Relaxed structures: Pca21 HfO2(110) on Ia-3 Dy2O3(110)

2 cells of HfO2(110) on 1 of Dy2O3(110), with [1-1-1] along [1-1-1]; the film is strained by +4.9% and +3.2% in the plane and −2.3% along its normal. The learned potential PET-MAD placed the film on the substrate, for up to three pairs of terminations. DFT then relaxed up to 6 Å on each side of the interface, with the rest of the substrate held and the rest of the film rigid, and the same atoms of each slab alone.

The interface (40 Dy, 40 Hf and 140 O atoms), relaxed in r2SCAN+rVV10:
220
Lattice="9.1537 0 0 -3.0512 8.6302 0 0 0 50.4" pbc="T T F"
O 0.855 4.252 7.417
O 3.824 2.335 7.479
Dy 4.31 0.214 7.604
O 6.643 5.915 7.635
O 2.444 6.97 7.676
Dy 1.538 2.22 7.784
Dy 4.603 6.518 7.813
O 2.265 0.017 8.026
O -0.663 1.954 7.987
Dy -1.241 4.162 7.962
Dy 1.72 5.336 9.129
O 5.243 0.812 9.428
O 4.033 5.219 9.406
Dy -1.712 7.254 9.442
O 5.244 7.819 9.367
Dy 4.401 2.991 9.518
O 2.08 3.1 9.703
O 6.592 3.377 9.663
O -0.466 5.39 9.664
Dy 7.465 1.255 9.769
O -0.734 8.53 11.079
O 2.052 6.427 11.154
Dy 4.372 6.618 11.198
O -0.462 2.306 11.343
Dy 4.572 0 11.431
Dy -1.512 4.323 11.418
O 6.577 6.33 11.482
Dy 1.731 2.022 11.646
O 4.048 2.21 11.646
O 6.841 0.073 11.741
Dy -1.329 7.412 13.043
O 6.577 3.229 13.119
O 4.048 5.572 13.129
O -0.475 5.248 13.207
Dy 7.825 1.357 13.284
Dy 1.722 5.672 13.284
O 0.852 0.805 13.449
O 2.054 3.459 13.361
O 0.852 7.831 13.439
Dy 4.38 3.375 13.525
O 3.904 8.624 14.833
Dy 7.432 4.454 14.912
O -2.324 6.708 14.921
O 3.779 1.839 15.064
Dy 1.526 2.158 15.152
O -0.727 2.476 15.241
Dy 4.577 6.473 15.152
O 2.324 6.237 15.384
Dy 1.722 8.491 15.393
O 5.25 4.321 15.472
Dy 7.825 0.94 16.78
O 0.997 0.856 16.944
O 2.199 3.51 16.856
O -0.852 5.114 16.866
Dy 4.38 2.958 17.021
Dy -1.722 7.273 17.021
O 0.475 7.698 17.098
O 5.628 1.086 17.186
O 5.106 7.374 17.176
Dy 1.329 5.533 17.262
Dy 1.329 2.297 18.649
O 5.375 4.233 18.57
O 8.157 2.112 18.658
O 2.577 6.612 18.801
Dy 4.577 0 18.89
Dy -1.526 4.315 18.89
O 3.526 2.018 18.978
Dy 4.774 6.334 19.13
O -2.054 6.518 19.121
O 0.727 4.397 19.209
Dy 4.778 3.086 20.527
O 1.004 1.229 20.578
O 0.475 7.58 20.627
O 5.623 0.922 20.709
Dy 7.823 1.334 20.736
Dy 1.713 5.692 20.777
O 5.1 7.755 20.838
O 6.96 3.503 20.895
O 3.88 5.104 20.908
Dy -1.723 7.682 21.009
Dy 4.384 0.153 22.442
O 3.825 2.411 22.433
O 0.859 4.348 22.365
O 6.827 6.155 22.544
Dy 1.558 2.175 22.57
Dy 4.531 6.445 22.607
O 2.307 6.812 22.7
O 8.449 1.873 22.809
Dy -1.319 4.165 22.827
O 2.204 0.015 22.994
O 5.191 7.732 24.31
O 6.576 3.356 24.416
Dy 1.63 5.29 24.38
O 3.954 5.26 24.475
Dy -1.775 7.275 24.503
O 5.154 0.86 24.581
O 2.03 2.959 24.566
Dy 4.366 3.037 24.627
Dy 7.457 1.213 24.688
O -0.673 5.354 24.747
O 2.306 7.022 25.671
O -0.486 2.668 25.863
Hf 4.375 6.566 26.075
Hf 7.35 4.274 26.23
O -0.661 8.216 26.267
O 6.484 6.372 26.414
Hf 1.337 8.625 26.357
O 3.583 2.034 26.508
Hf 1.557 2.604 26.528
O 5.291 4.054 26.534
O 1.521 4.559 26.541
O 4.389 8.603 26.581
O -0.761 5.247 27.843
O 5.374 0.929 27.909
O 3.582 6.029 27.909
O 0.541 1.566 27.972
O 7.05 2.929 28.122
Hf 4.717 2.966 28.14
Hf -1.414 7.279 28.081
O 0.944 7.295 28.154
Hf 7.719 0.89 28.332
Hf 1.574 5.343 28.372
O 2.617 3.29 28.536
O 5.826 7.699 28.729
O 2.495 0.345 29.228
O 5.526 4.656 29.273
Hf 7.65 4.189 29.693
Hf 1.552 8.531 29.734
Hf 1.429 1.988 29.833
Hf 4.529 6.352 29.781
O 0.646 4.24 29.926
O 3.699 8.547 29.938
O -1.393 6.317 30.031
O -0.688 1.953 30.13
O 4.65 2.001 30.065
O 2.386 6.259 30.122
O 2.438 2.945 31.448
O 5.49 7.26 31.448
O 6.76 3.757 31.473
O 0.658 8.072 31.473
O 1.061 0.671 31.624
O 4.113 4.986 31.624
Hf 7.905 0.698 31.732
Hf 1.802 5.013 31.732
Hf 4.782 2.946 31.847
Hf -1.32 7.261 31.847
O 5.961 1.12 32.275
O -0.141 5.436 32.275
O -0.427 2.407 32.801
O 2.624 6.722 32.801
Hf 1.691 1.893 33.233
Hf 4.742 6.208 33.233
Hf 7.686 4.094 33.349
Hf 1.583 8.409 33.349
O 3.833 1.949 33.456
O 6.884 6.264 33.456
O 1.789 4.039 33.606
O 5.517 4.008 33.633
O -0.586 8.323 33.633
O 4.84 8.354 33.606
O 5.613 0.7 34.983
O 0.782 1.512 35.008
O -0.489 5.015 34.983
O 3.833 5.827 35.008
O 7.288 2.741 35.159
O 1.185 7.056 35.159
Hf 4.978 2.768 35.266
Hf -1.125 7.083 35.266
Hf 7.957 0.701 35.382
Hf 1.855 5.016 35.382
O 3.034 3.19 35.809
O 6.085 7.505 35.809
O 2.748 0.162 36.336
O 5.799 4.477 36.336
Hf -1.237 3.963 36.768
Hf 1.815 8.278 36.768
Hf 1.707 1.849 36.883
Hf 4.758 6.164 36.883
O 0.905 4.019 36.991
O 3.957 8.334 36.991
O 4.964 1.794 37.141
O -1.138 6.109 37.141
O -0.462 1.762 37.167
O 2.59 6.077 37.167
O 2.651 2.83 38.485
O 5.703 7.146 38.485
O 7.076 3.51 38.567
O 0.974 7.825 38.567
O 1.369 0.519 38.68
O 4.42 4.834 38.68
Hf 8.123 0.536 38.799
Hf 5.134 2.841 38.848
Hf 2.021 4.851 38.799
Hf -0.969 7.156 38.848
O 6.229 0.887 39.422
O 0.127 5.202 39.422
O -0.181 2.095 40.095
O 2.871 6.41 40.095
Hf 2.068 1.778 40.278
Hf 5.12 6.093 40.278
O 4.148 1.898 40.444
O -1.954 6.213 40.444
Hf -1.203 3.865 40.637
Hf 1.848 8.18 40.637
O 2.158 3.896 40.672
O 5.837 3.912 40.734
O -0.265 8.227 40.734
O 5.209 8.211 40.672
Hf 8.813 0.789 42.14
O 1.372 1.66 42.105
Hf 5.249 2.482 42.149
Hf 2.711 5.104 42.14
O 4.423 5.975 42.105
Hf -0.853 6.798 42.149
O 7.371 2.302 42.234
O 1.269 6.617 42.234
O 5.316 0.518 42.294
O -0.786 4.833 42.294
O 3.769 3.518 42.964
O -2.334 7.834 42.964

The strained slab of Pca21 HfO2(110) alone (40 Hf and 80 O atoms), relaxed in r2SCAN+rVV10:
120
Lattice="9.1537 0 0 -3.0512 8.6302 0 0 0 30.72" pbc="T T F"
O -0.376 3.2 6.715
O 2.674 7.515 6.713
O 5.432 3.678 7.39
O -0.671 7.993 7.391
O 3.392 1.886 7.468
Hf 1.471 2.725 7.519
Hf 7.313 4.25 7.529
O 6.442 6.202 7.471
Hf 4.519 7.038 7.515
Hf 1.21 8.565 7.528
O 7.838 0.307 7.577
O 1.737 4.625 7.577
O 5.418 0.959 8.941
O -0.684 5.274 8.941
O 0.517 1.835 9.007
Hf 4.661 2.941 9.038
O 3.569 6.153 9.006
Hf -1.443 7.255 9.038
O 7.123 3.017 9.232
O 1.021 7.333 9.231
Hf 7.704 1.014 9.398
Hf 1.602 5.33 9.398
O 2.663 3.339 9.603
O 5.716 7.656 9.607
O 2.446 0.348 10.244
O 5.496 4.663 10.243
Hf -1.465 4.258 10.82
Hf 1.585 8.575 10.82
Hf 1.473 2.008 10.871
Hf 4.525 6.324 10.871
O 0.653 4.254 11.004
O 3.704 8.569 11.005
O 4.641 2.01 11.105
O -1.461 6.324 11.106
O -0.647 1.922 11.193
O 2.405 6.236 11.193
O 2.437 2.947 12.505
O 6.759 3.758 12.53
O 5.488 7.262 12.505
O 0.657 8.073 12.53
O 1.06 0.673 12.681
O 4.111 4.988 12.681
Hf 7.904 0.699 12.789
Hf 1.801 5.014 12.789
Hf 4.781 2.948 12.904
Hf -1.322 7.263 12.904
O 5.96 1.122 13.331
O -0.142 5.437 13.331
O -0.429 2.409 13.858
O 2.623 6.724 13.858
Hf 1.69 1.895 14.29
Hf 4.741 6.21 14.29
Hf 7.685 4.096 14.406
Hf 1.582 8.411 14.406
O 3.832 1.95 14.513
O 6.883 6.265 14.513
O 1.788 4.04 14.663
O 5.516 4.009 14.69
O -0.587 8.324 14.69
O 4.839 8.355 14.663
O 5.612 0.702 16.04
O -0.49 5.017 16.04
O 0.78 1.513 16.065
O 3.832 5.828 16.065
O 7.286 2.743 16.216
O 1.184 7.058 16.216
Hf 4.976 2.769 16.323
Hf -1.126 7.084 16.323
Hf 7.956 0.703 16.438
Hf 1.854 5.018 16.438
O 3.033 3.192 16.866
O 6.084 7.507 16.866
O 2.747 0.164 17.393
O 5.798 4.479 17.393
Hf -1.238 3.965 17.825
Hf 1.813 8.28 17.825
Hf 1.706 1.851 17.94
Hf 4.757 6.166 17.94
O 0.904 4.02 18.048
O 3.955 8.335 18.048
O -0.463 1.764 18.224
O 4.963 1.795 18.198
O -1.14 6.11 18.198
O 2.588 6.079 18.224
O 2.65 2.832 19.542
O 5.701 7.147 19.542
O 7.075 3.512 19.624
O 0.972 7.827 19.624
O 1.367 0.521 19.737
O 4.419 4.836 19.737
Hf 8.122 0.538 19.856
Hf 5.133 2.843 19.905
Hf 2.019 4.853 19.856
Hf -0.97 7.158 19.905
O 6.228 0.888 20.479
O 0.126 5.203 20.479
O -0.182 2.096 21.152
O 2.869 6.412 21.152
Hf 2.067 1.779 21.335
Hf 5.118 6.094 21.335
O 4.147 1.899 21.501
O -1.956 6.215 21.501
Hf -1.204 3.867 21.694
O 2.157 3.897 21.728
Hf 1.847 8.182 21.694
O 5.208 8.212 21.728
O 5.836 3.914 21.791
O -0.266 8.229 21.791
Hf 8.812 0.79 23.197
O 1.371 1.662 23.162
Hf 5.248 2.484 23.206
Hf 2.71 5.105 23.197
O 4.422 5.977 23.162
Hf -0.854 6.799 23.206
O 7.37 2.304 23.291
O 1.268 6.619 23.291
O 5.315 0.52 23.351
O -0.788 4.835 23.351
O 3.768 3.52 24.021
O -2.335 7.835 24.021

The interface (40 Dy, 40 Hf and 140 O atoms), relaxed in r2SCAN+rVV10:
220
Lattice="9.1537 0 0 -3.0512 8.6302 0 0 0 48" pbc="T T F"
O 5.145 0.819 6.56
Dy 1.732 5.115 6.603
O 3.921 5.131 6.642
O 5.414 7.994 6.571
Dy 4.372 2.923 6.805
O -0.434 5.513 6.768
Dy -1.75 7.255 6.821
O 2.042 3.065 6.892
Dy 7.298 1.181 6.981
O 6.482 3.267 6.956
Dy 4.388 6.594 8.185
O -0.758 8.537 8.19
O 2.034 6.392 8.316
Dy -1.495 4.277 8.44
O -0.49 2.267 8.474
Dy 1.499 8.612 8.506
O 6.594 6.322 8.593
O 6.784 0.093 8.841
Dy 1.683 2.012 8.792
O 4.015 2.174 8.831
O 4.064 5.603 10.232
Dy -1.329 7.393 10.207
O 6.587 3.245 10.255
O -0.474 5.253 10.338
Dy 7.806 1.363 10.418
Dy 1.725 5.671 10.434
O 2.048 3.466 10.504
O 0.847 0.788 10.594
O 0.833 7.826 10.577
Dy 4.392 3.39 10.656
Dy 7.432 4.454 12.048
O 3.904 8.624 11.969
O -2.324 6.708 12.057
O 3.779 1.839 12.2
Dy 1.526 2.158 12.289
Dy 4.577 6.473 12.289
O -0.727 2.476 12.377
O 2.324 6.237 12.52
Dy 1.722 8.491 12.529
O 5.25 4.321 12.608
Dy 7.825 0.94 13.916
O 2.199 3.51 13.992
O -0.852 5.114 14.002
O 0.997 0.856 14.08
Dy 4.38 2.958 14.157
Dy -1.722 7.273 14.157
O 0.475 7.698 14.234
O 5.628 1.086 14.322
O 5.106 7.374 14.312
Dy 1.329 5.533 14.398
O 5.375 4.233 15.706
O 8.157 2.112 15.794
Dy 1.329 2.297 15.785
O 2.577 6.612 15.937
Dy 4.577 0 16.026
Dy -1.526 4.315 16.026
O 3.526 2.018 16.114
O 0.727 4.397 16.345
Dy 4.774 6.334 16.266
O -2.054 6.518 16.257
O 0.997 1.256 17.739
Dy 4.774 3.097 17.653
O 0.475 7.545 17.729
O 5.628 0.932 17.817
Dy 7.825 1.357 17.894
Dy 1.722 5.672 17.894
O 6.955 3.516 18.049
O 5.106 7.774 17.971
O 3.904 5.12 18.059
Dy -1.722 7.691 18.135
O 0.857 4.33 19.445
Dy 4.361 0.141 19.532
O 3.779 2.4 19.523
Dy 1.524 2.175 19.717
O 6.835 6.152 19.676
Dy 4.585 6.465 19.791
O 2.331 6.803 19.872
O 8.43 1.916 19.988
Dy -1.319 4.175 20.004
O 2.186 0.017 20.098
Dy 1.738 5.284 21.426
O 5.138 0.797 21.52
O 5.262 7.781 21.524
Dy 4.366 2.982 21.613
O 4.041 5.182 21.591
O 2.009 3.079 21.715
O 6.58 3.373 21.703
Dy -1.707 7.246 21.655
Dy 7.339 1.175 21.82
O -0.453 5.375 21.792
O -0.852 8.511 23.275
Dy 4.431 6.609 23.395
Dy 1.56 1.97 23.549
O -0.694 2.108 23.529
Dy -1.47 4.275 23.52
O 2.026 6.293 23.479
O 6.723 6.302 23.612
Dy 4.542 0.056 23.674
O 6.731 0.072 23.651
O 3.943 2.273 23.699
O 1.956 3.459 25.069
O 6.298 3.68 25.082
Hf -1.642 7.459 25.223
O 5.286 7.621 25.21
Hf 7.653 0.934 25.33
O 3.89 5.255 25.299
O 0.456 7.609 25.349
O 0.845 0.88 25.431
O -0.544 5.258 25.396
Hf 1.575 5.578 25.407
Hf 4.376 3.205 25.484
O 5.439 1.127 25.679
O -0.755 2.631 26.424
O 2.517 7.016 26.52
Hf 1.326 2.291 26.881
Hf 7.334 4.3 26.934
O 6.707 6.408 26.942
Hf 4.544 6.501 26.905
O 3.474 2.18 27.056
Hf 1.23 8.627 27.056
O 7.562 0.051 27.257
O 5.234 4.216 27.3
O 1.445 4.427 27.253
O -0.84 8.503 27.299
O 5.314 0.963 28.619
O -0.807 5.243 28.572
O 0.512 1.79 28.657
O 3.606 6.039 28.674
O 7.023 2.964 28.811
O 0.949 7.269 28.819
Hf 4.712 3.02 28.936
Hf -1.383 7.303 28.859
Hf 7.692 0.961 29.025
Hf 1.627 5.258 29.056
O 2.77 3.421 29.437
O 5.816 7.684 29.364
O 2.501 0.392 29.988
O 5.547 4.685 30.013
Hf -1.475 4.192 30.42
Hf 1.576 8.507 30.42
Hf 1.469 2.078 30.535
Hf 4.52 6.393 30.535
O 0.667 4.247 30.643
O 3.718 8.563 30.643
O -0.7 1.991 30.82
O 4.726 2.022 30.793
O -1.377 6.337 30.793
O 2.351 6.306 30.82
O 2.447 2.999 32.169
O 6.769 3.81 32.195
O 5.499 7.314 32.169
O 0.667 8.125 32.195
O 1.07 0.725 32.346
O 4.122 5.04 32.346
Hf 7.914 0.751 32.453
Hf 1.812 5.066 32.453
Hf 4.791 3 32.568
Hf -1.311 7.315 32.568
O 5.97 1.174 32.996
O -0.132 5.489 32.996
O -0.418 2.461 33.523
O 2.633 6.776 33.523
Hf 1.7 1.947 33.955
Hf 4.751 6.262 33.955
Hf -1.459 4.148 34.07
Hf 1.593 8.463 34.07
O 3.842 2.002 34.178
O 6.893 6.317 34.178
O 1.798 4.092 34.328
O 4.849 8.407 34.328
O 5.526 4.061 34.354
O -0.577 8.376 34.354
O 5.622 0.754 35.704
O 0.791 1.565 35.73
O -0.48 5.069 35.704
O 3.842 5.88 35.73
O 7.297 2.795 35.881
O 1.194 7.11 35.881
Hf 4.987 2.821 35.988
Hf -1.116 7.136 35.988
Hf 7.966 0.754 36.103
Hf 1.864 5.07 36.103
O 3.043 3.244 36.531
O 6.094 7.559 36.531
O 2.759 0.206 37.07
O 5.81 4.521 37.07
Hf -1.169 4.013 37.427
Hf 1.883 8.328 37.427
Hf 1.687 1.896 37.578
Hf 4.738 6.211 37.578
O 0.905 4.022 37.665
O 3.956 8.337 37.665
O -0.445 1.784 37.932
O 5.019 1.853 37.896
O 2.606 6.099 37.932
O -1.083 6.168 37.896
O 2.739 2.776 39.218
O 7.09 3.569 39.216
O 5.79 7.091 39.218
O 0.987 7.884 39.216
O 1.314 0.559 39.43
O 4.365 4.874 39.43
Hf 5.061 2.86 39.695
Hf -1.042 7.175 39.695
Hf 8.237 0.587 39.777
Hf 2.135 4.902 39.777
O 6.262 0.992 40.115
O 0.16 5.307 40.115
Hf 2.116 1.818 40.917
O -0.209 2.219 40.917
Hf -1.282 4.043 40.925
Hf 5.167 6.133 40.917
O 2.842 6.534 40.917
Hf 1.769 8.358 40.925
O 4.156 1.767 41.145
O -1.947 6.082 41.145
O 2.061 3.737 41.423
O 5.893 3.995 41.408
O 5.112 8.052 41.423
O -0.209 8.31 41.408

The strained slab of Pca21 HfO2(110) alone (40 Hf and 80 O atoms), relaxed in r2SCAN+rVV10:
120
Lattice="9.1537 0 0 -3.0512 8.6302 0 0 0 30.24" pbc="T T F"
O 2.243 3.346 6.989
O 6.357 3.958 6.97
O 5.295 7.66 6.99
O 0.255 8.272 6.969
O 0.747 0.952 7.26
O 3.798 5.268 7.259
Hf 7.753 0.917 7.464
O 5.678 1.313 7.498
Hf 4.538 3.372 7.48
Hf 1.649 5.233 7.464
O -0.425 5.628 7.5
Hf -1.564 7.686 7.481
O -0.685 2.688 8.275
O 2.366 7.003 8.276
Hf 4.372 0.097 8.627
Hf 7.423 4.411 8.628
Hf 1.469 2.192 8.689
Hf 4.52 6.507 8.689
O 3.604 2.199 8.969
O 6.655 6.514 8.97
O 7.57 0.023 9.175
O 1.467 4.338 9.175
O 5.241 4.269 9.181
O -0.86 8.583 9.181
O 5.333 0.928 10.46
O 0.54 1.805 10.495
O -0.769 5.243 10.461
O 3.591 6.12 10.496
O 7.003 2.949 10.73
O 0.9 7.264 10.731
Hf 4.736 2.979 10.81
Hf -1.366 7.294 10.81
Hf 7.697 0.99 10.966
Hf 1.595 5.305 10.966
O 2.796 3.442 11.328
O 5.847 7.758 11.328
O 2.499 0.4 11.876
O 5.551 4.715 11.876
Hf -1.474 4.193 12.286
Hf 1.577 8.508 12.286
Hf 1.47 2.079 12.401
Hf 4.521 6.394 12.401
O 0.668 4.249 12.509
O 3.719 8.564 12.509
O -0.699 1.992 12.686
O 4.727 2.023 12.659
O -1.376 6.339 12.659
O 2.352 6.308 12.686
O 2.449 3 14.035
O 5.5 7.315 14.035
O 6.771 3.812 14.061
O 0.668 8.127 14.061
O 1.072 0.726 14.212
O 4.123 5.041 14.212
Hf 7.915 0.753 14.319
Hf 1.813 5.068 14.319
Hf 4.793 3.001 14.434
Hf -1.31 7.316 14.434
O 5.972 1.175 14.862
O -0.131 5.49 14.862
O -0.417 2.462 15.389
O 2.634 6.777 15.389
Hf 1.701 1.948 15.821
Hf 4.753 6.263 15.821
Hf -1.457 4.149 15.936
Hf 1.594 8.464 15.936
O 3.843 2.004 16.044
O 6.895 6.319 16.044
O 1.8 4.093 16.194
O 5.527 4.062 16.22
O -0.575 8.377 16.22
O 4.851 8.409 16.194
O 5.624 0.755 17.57
O 0.792 1.566 17.595
O -0.479 5.07 17.57
O 3.843 5.881 17.595
O 7.298 2.796 17.747
O 1.196 7.111 17.747
Hf 4.988 2.823 17.854
Hf -1.114 7.138 17.854
Hf 7.968 0.756 17.969
Hf 1.865 5.071 17.969
O 3.045 3.245 18.397
O 6.096 7.56 18.397
O 2.76 0.207 18.936
O 5.812 4.523 18.936
Hf -1.167 4.014 19.293
Hf 1.884 8.329 19.293
Hf 1.688 1.897 19.444
Hf 4.739 6.212 19.444
O 0.906 4.023 19.531
O 3.957 8.338 19.531
O -0.443 1.785 19.798
O 5.021 1.854 19.762
O 2.608 6.1 19.798
O -1.082 6.169 19.762
O 2.74 2.778 21.084
O 7.091 3.57 21.082
O 5.791 7.093 21.084
O 0.989 7.886 21.082
O 1.315 0.56 21.296
O 4.367 4.876 21.296
Hf 8.238 0.588 21.643
Hf 5.062 2.861 21.561
Hf 2.136 4.903 21.643
Hf -1.04 7.176 21.561
O 6.264 0.994 21.981
O 0.161 5.309 21.981
Hf 2.117 1.819 22.783
O -0.208 2.22 22.783
Hf -1.28 4.044 22.791
Hf 5.168 6.135 22.783
O 2.844 6.535 22.783
Hf 1.771 8.359 22.791
O 4.157 1.768 23.011
O -1.945 6.083 23.011
O 2.062 3.738 23.289
O 5.894 3.996 23.274
O 5.113 8.053 23.289
O -0.208 8.311 23.274

The interface (40 Dy, 40 Hf and 140 O atoms), relaxed in r2SCAN+rVV10:
220
Lattice="9.1537 0 0 -3.0512 8.6302 0 0 0 50.4" pbc="T T F"
O 5.145 0.819 7.492
Dy 1.732 5.115 7.535
O 5.414 7.994 7.503
O 3.921 5.131 7.575
Dy 4.372 2.923 7.737
O -0.434 5.513 7.7
O 2.042 3.065 7.824
Dy -1.75 7.255 7.754
Dy 7.298 1.181 7.914
O 6.482 3.267 7.888
Dy 4.388 6.594 9.118
O -0.758 8.537 9.122
O 2.034 6.392 9.248
O -0.49 2.267 9.407
Dy -1.495 4.277 9.373
Dy 1.499 8.612 9.438
O 6.594 6.322 9.526
Dy 1.683 2.012 9.725
O 6.784 0.093 9.773
O 4.015 2.174 9.764
Dy -1.329 7.393 11.139
O 6.587 3.245 11.187
O 4.064 5.603 11.164
O -0.474 5.253 11.27
Dy 7.806 1.363 11.35
O 2.048 3.466 11.436
Dy 1.725 5.671 11.366
O 0.847 0.788 11.526
O 0.833 7.826 11.509
Dy 4.392 3.39 11.588
O 3.904 8.624 12.901
Dy 7.432 4.454 12.98
O -2.324 6.708 12.99
O 3.779 1.839 13.133
Dy 1.526 2.158 13.221
Dy 4.577 6.473 13.221
O -0.727 2.476 13.309
O 5.25 4.321 13.541
O 2.324 6.237 13.452
Dy 1.722 8.491 13.462
Dy 7.825 0.94 14.849
O 2.199 3.51 14.924
O -0.852 5.114 14.935
O 0.997 0.856 15.013
Dy 4.38 2.958 15.089
Dy -1.722 7.273 15.089
O 5.106 7.374 15.244
O 0.475 7.698 15.166
O 5.628 1.086 15.255
Dy 1.329 5.533 15.33
O 5.375 4.233 16.638
O 8.157 2.112 16.727
Dy 1.329 2.297 16.717
O 2.577 6.612 16.869
Dy 4.577 0 16.958
O 3.526 2.018 17.046
Dy -1.526 4.315 16.958
Dy 4.774 6.334 17.199
O -2.054 6.518 17.189
O 0.727 4.397 17.278
Dy 4.774 3.097 18.586
O 5.628 0.932 18.75
O 0.997 1.256 18.672
O 0.475 7.545 18.661
Dy 7.825 1.357 18.826
Dy 1.722 5.672 18.826
O 5.106 7.774 18.903
O 6.955 3.516 18.981
O 3.904 5.12 18.991
Dy -1.722 7.691 19.067
O 0.869 4.319 20.388
Dy 4.37 0.144 20.471
O 3.77 2.41 20.476
O 6.86 6.146 20.602
Dy 1.527 2.164 20.674
Dy 4.596 6.458 20.721
O 2.331 6.801 20.801
O 8.437 1.932 20.893
Dy -1.321 4.171 20.933
O 2.193 0.013 21.037
Dy 1.745 5.261 22.337
O 5.178 0.819 22.433
O 5.33 7.774 22.398
O 4.032 5.165 22.482
Dy 4.337 2.96 22.589
O 6.563 3.372 22.648
Dy -1.677 7.24 22.575
Dy 7.372 1.165 22.692
O 1.966 3.019 22.742
O -0.453 5.353 22.725
O -0.602 8.377 24.2
Dy 4.465 6.521 24.34
Dy -1.451 4.258 24.425
O 2.019 6.322 24.354
O 3.793 8.623 24.436
O -0.689 2.121 24.456
Dy 4.663 0.012 24.623
Dy 1.61 1.852 24.617
O 6.706 6.3 24.597
O 3.938 2.191 24.68
O 3.772 4.785 25.613
O 0.561 0.32 25.881
Hf -1.286 7.336 26.045
Hf 7.733 0.855 26.093
O -0.376 5.292 26.096
Hf 1.702 5.348 26.143
O 1.573 3.252 26.328
O 6.671 3.531 26.268
Hf 4.684 3.155 26.354
O 5.556 1.083 26.523
O 4.569 7.458 26.501
O 0.768 7.61 26.471
O -2.222 6.485 27.717
O 8.505 1.673 27.828
O 3.646 2.284 27.846
O 2.513 5.814 27.877
Hf 4.394 0.208 28.11
O 2.095 0.281 28.109
Hf 7.445 4.443 28.055
O 5.082 4.558 28.105
Hf 1.366 2.296 28.231
Hf 4.476 6.585 28.259
O 0.263 4.172 28.578
O 3.289 8.385 28.718
O 6.569 2.83 29.163
O 0.524 7.127 29.207
Hf -1.557 7.604 29.587
Hf 7.628 1.159 29.722
Hf 4.455 3.344 29.674
Hf 1.551 5.471 29.759
O 5.46 7.606 29.81
O 2.32 3.299 29.853
O 4.4 1.216 29.995
O 0.594 1.32 30.002
O -1.719 5.465 29.952
O 3.68 5.56 30.067
O 6.645 0.251 31.373
O 5.375 3.754 31.398
O 0.543 4.566 31.373
O -0.728 8.069 31.398
O 8.022 2.525 31.549
O 1.92 6.84 31.549
Hf 1.179 2.498 31.657
Hf 4.23 6.813 31.657
Hf 4.302 0.25 31.772
Hf 7.353 4.565 31.772
O 3.122 2.075 32.2
O 6.174 6.391 32.2
O 0.357 0.789 32.726
O 3.409 5.104 32.726
Hf 7.393 1.303 33.158
Hf 1.29 5.618 33.158
Hf 4.449 3.417 33.274
Hf -1.653 7.732 33.274
O 5.251 1.247 33.381
O -0.852 5.562 33.381
O 1.192 3.472 33.531
O 4.243 7.787 33.531
O 6.618 3.503 33.558
O 0.516 7.819 33.558
O 8.302 1.684 34.933
O 3.47 2.496 34.908
O 2.2 6 34.933
O 6.522 6.811 34.908
O 1.796 0.455 35.084
O 4.847 4.77 35.084
Hf 4.106 0.428 35.191
Hf 7.157 4.743 35.191
Hf 1.127 2.495 35.306
Hf 4.178 6.81 35.306
O 6.05 0.006 35.734
O -0.053 4.321 35.734
O 6.336 3.034 36.261
O 0.234 7.349 36.261
Hf 4.218 3.548 36.693
Hf -1.885 7.863 36.693
Hf 7.376 1.347 36.808
Hf 1.274 5.662 36.808
O 2.076 3.492 36.916
O 5.127 7.807 36.916
O 0.392 1.433 37.093
O 4.12 1.402 37.066
O -1.983 5.718 37.066
O 3.443 5.749 37.093
O 6.432 0.365 38.41
O 0.33 4.681 38.41
O 5.059 4.001 38.492
O -1.044 8.316 38.492
O 7.715 2.677 38.605
O 1.612 6.992 38.605
Hf 0.961 2.659 38.724
Hf 4.012 6.975 38.724
Hf 3.95 0.355 38.774
Hf 7.001 4.67 38.774
O 2.854 2.309 39.347
O 5.906 6.624 39.347
O 0.111 1.101 40.02
O 3.162 5.416 40.02
Hf 7.015 1.418 40.204
Hf 0.913 5.733 40.204
O 4.935 1.298 40.369
O -1.167 5.613 40.369
O 0.823 3.616 40.596
Hf 4.184 3.646 40.562
O 3.875 7.931 40.596
Hf -1.918 7.961 40.562
O 6.298 3.599 40.659
O 0.195 7.914 40.659
O 7.712 1.536 42.03
O 1.609 5.851 42.03
Hf 3.834 0.714 42.075
Hf 0.27 2.407 42.065
Hf 6.885 5.029 42.075
Hf 3.322 6.722 42.065
O 1.712 0.894 42.159
O 3.768 2.678 42.219
O 4.763 5.209 42.159
O -2.335 6.993 42.219
O -0.788 3.993 42.889
O 2.264 8.308 42.889
